Relaxed surfaces of GeAs3Hf2 (P-4m2)

Miller indices refer to the conventional cell with roughly a = 3.7 Å, c = 8.1 Å. A slab's termination, or an adsorbate's site, needn't be the most stable one. Unless it was free, the lattice is the bulk crystal's, which may come from another functional.

A (001) slab (6 As, 2 Ge and 4 Hf atoms), relaxed in RPBE:
12
Lattice="3.743 0 0 0 3.743 0 0 0 29.6352" pbc="T T F"
As 0 1.872 7.549
Hf 1.872 0 8.465
Ge 0 0 10.684
As 1.872 1.872 10.69
Hf 0 1.872 12.897
As 1.872 0 13.844
As 0 1.872 15.791
Hf 1.872 0 16.739
As 1.872 1.872 18.945
Ge 0 0 18.952
Hf 0 1.872 21.17
As 1.872 0 22.086

A (001) slab with H added as an adsorbate (24 As, 8 Ge, 1 H and 16 Hf atoms), relaxed in RPBE with the first 24 atoms held:
49
Lattice="7.486 0 0 0 7.486 0 0 0 29.6352" pbc="T T F"
As 0 1.872 6.299
As 3.743 1.872 6.299
As 0 5.615 6.299
As 3.743 5.615 6.299
Hf 1.872 0 7.215
Hf 5.615 0 7.215
Hf 1.872 3.743 7.215
Hf 5.615 3.743 7.215
Ge 0 0 9.434
Ge 3.743 0 9.434
As 1.872 1.872 9.44
As 5.615 1.872 9.44
Ge 0 3.743 9.434
Ge 3.743 3.743 9.434
As 1.872 5.615 9.44
As 5.615 5.615 9.44
Hf 0 1.872 11.647
Hf 3.743 1.872 11.647
Hf 0 5.615 11.647
Hf 3.743 5.615 11.647
As 1.872 0 12.594
As 5.615 0 12.594
As 1.872 3.743 12.594
As 5.615 3.743 12.594
As 0 1.871 14.52
As 3.743 1.871 14.52
As 0 5.615 14.52
As 3.743 5.615 14.52
Hf 1.872 0 15.479
Hf 5.615 0 15.484
Hf 1.872 3.743 15.484
Hf 5.615 3.743 15.474
Ge 3.745 0 17.702
Ge 7.484 0 17.702
As 1.872 1.862 17.698
As 5.615 1.877 17.683
Ge 0.003 3.743 17.685
Ge 3.74 3.743 17.685
As 1.872 5.624 17.698
As 5.615 5.609 17.683
Hf 3.786 1.915 19.905
Hf 7.443 1.915 19.905
Hf 3.786 5.571 19.905
Hf 7.443 5.571 19.905
As 5.615 0 20.814
As 1.872 3.743 20.835
As 1.872 0 20.857
As 5.615 3.743 20.931
H 1.872 0 22.385

A (001) slab with S added as an adsorbate (24 As, 8 Ge, 16 Hf and 1 S atoms), relaxed in RPBE with the first 24 atoms held:
49
Lattice="7.486 0 0 0 7.486 0 0 0 29.6352" pbc="T T F"
As 0 1.872 6.299
As 3.743 1.872 6.299
As 0 5.615 6.299
As 3.743 5.615 6.299
Hf 1.872 0 7.215
Hf 5.615 0 7.215
Hf 1.872 3.743 7.215
Hf 5.615 3.743 7.215
Ge 0 0 9.434
Ge 3.743 0 9.434
As 1.872 1.872 9.44
As 5.615 1.872 9.44
Ge 0 3.743 9.434
Ge 3.743 3.743 9.434
As 1.872 5.615 9.44
As 5.615 5.615 9.44
Hf 0 1.872 11.647
Hf 3.743 1.872 11.647
Hf 0 5.615 11.647
Hf 3.743 5.615 11.647
As 1.872 0 12.594
As 5.615 0 12.594
As 1.872 3.743 12.594
As 5.615 3.743 12.594
As 0.009 1.873 14.514
As 3.734 1.873 14.514
As 0.009 5.625 14.515
As 3.734 5.625 14.515
Hf 1.872 0.001 15.501
Hf 1.872 3.755 15.487
Hf 5.615 3.752 15.45
Hf 5.615 7.484 15.473
As 5.615 1.865 17.623
As 1.872 1.893 17.687
Ge 3.752 3.753 17.677
Ge 7.477 3.753 17.677
As 5.615 5.627 17.655
Ge 0.015 7.482 17.723
Ge 3.728 7.482 17.723
As 1.872 5.615 17.781
Hf 3.842 1.918 19.863
Hf 7.387 1.918 19.863
Hf 3.865 5.532 19.967
Hf 7.364 5.532 19.967
As 1.872 3.624 20.932
As 5.615 7.484 20.852
As 5.615 3.723 20.965
S 1.872 0.85 21.139
As 1.872 5.855 21.943

A (001) slab with S added as an adsorbate (24 As, 8 Ge, 16 Hf and 1 S atoms), relaxed in RPBE with the first 24 atoms held:
49
Lattice="7.486 0 0 0 7.486 0 0 0 29.6352" pbc="T T F"
As 0 1.872 6.299
As 3.743 1.872 6.299
As 0 5.615 6.299
As 3.743 5.615 6.299
Hf 1.872 0 7.215
Hf 5.615 0 7.215
Hf 1.872 3.743 7.215
Hf 5.615 3.743 7.215
Ge 0 0 9.434
Ge 3.743 0 9.434
As 1.872 1.872 9.44
As 5.615 1.872 9.44
Ge 0 3.743 9.434
Ge 3.743 3.743 9.434
As 1.872 5.615 9.44
As 5.615 5.615 9.44
Hf 0 1.872 11.647
Hf 3.743 1.872 11.647
Hf 0 5.615 11.647
Hf 3.743 5.615 11.647
As 1.872 0 12.594
As 5.615 0 12.594
As 1.872 3.743 12.594
As 5.615 3.743 12.594
As 0.012 1.872 14.516
As 3.731 1.872 14.516
As 0.009 5.615 14.515
As 3.734 5.615 14.515
Hf 1.872 0.001 15.495
Hf 5.615 0.008 15.459
Hf 1.872 3.742 15.495
Hf 5.615 3.735 15.459
As 5.615 5.615 17.611
Ge 0.007 0.007 17.702
Ge 3.736 0.007 17.702
As 5.615 1.872 17.66
Ge 0.007 3.736 17.702
Ge 3.736 3.736 17.702
As 1.872 5.615 17.692
As 1.872 1.872 17.789
Hf 3.889 5.615 19.862
Hf 7.34 5.615 19.862
Hf 3.825 1.872 19.96
Hf 7.404 1.872 19.96
As 5.615 0.039 20.895
As 5.615 3.704 20.895
As 1.872 4.296 21.16
As 1.872 6.933 21.16
S 1.872 1.872 21.724

A (001) slab (24 As, 8 Ge and 16 Hf atoms), relaxed in RPBE with the first 24 atoms held:
48
Lattice="7.486 0 0 0 7.486 0 0 0 29.6352" pbc="T T F"
As 0 1.872 6.299
As 3.743 1.872 6.299
As 0 5.615 6.299
As 3.743 5.615 6.299
Hf 1.872 0 7.215
Hf 5.615 0 7.215
Hf 1.872 3.743 7.215
Hf 5.615 3.743 7.215
Ge 0 0 9.434
Ge 3.743 0 9.434
As 1.872 1.872 9.44
As 5.615 1.872 9.44
Ge 0 3.743 9.434
Ge 3.743 3.743 9.434
As 1.872 5.615 9.44
As 5.615 5.615 9.44
Hf 0 1.872 11.647
Hf 3.743 1.872 11.647
Hf 0 5.615 11.647
Hf 3.743 5.615 11.647
As 1.872 0 12.594
As 5.615 0 12.594
As 1.872 3.743 12.594
As 5.615 3.743 12.594
As 0.014 1.882 14.524
As 3.729 1.882 14.524
As 0.015 5.645 14.516
As 3.728 5.645 14.516
Hf 5.615 3.768 15.436
Hf 1.872 0.019 15.519
Hf 5.615 0.012 15.466
Hf 1.872 3.761 15.482
As 5.615 1.897 17.623
As 5.615 5.649 17.639
Ge 0.02 0.002 17.745
Ge 3.723 0.002 17.745
Ge 3.745 3.764 17.651
Ge 7.484 3.764 17.651
As 1.872 1.899 17.775
As 1.872 5.624 17.763
Hf 3.941 1.996 19.846
Hf 7.288 1.996 19.846
Hf 3.832 5.534 19.921
Hf 7.397 5.534 19.921
As 5.615 0.03 20.861
As 1.872 3.517 20.922
As 5.615 3.766 20.958
As 1.872 5.842 21.798
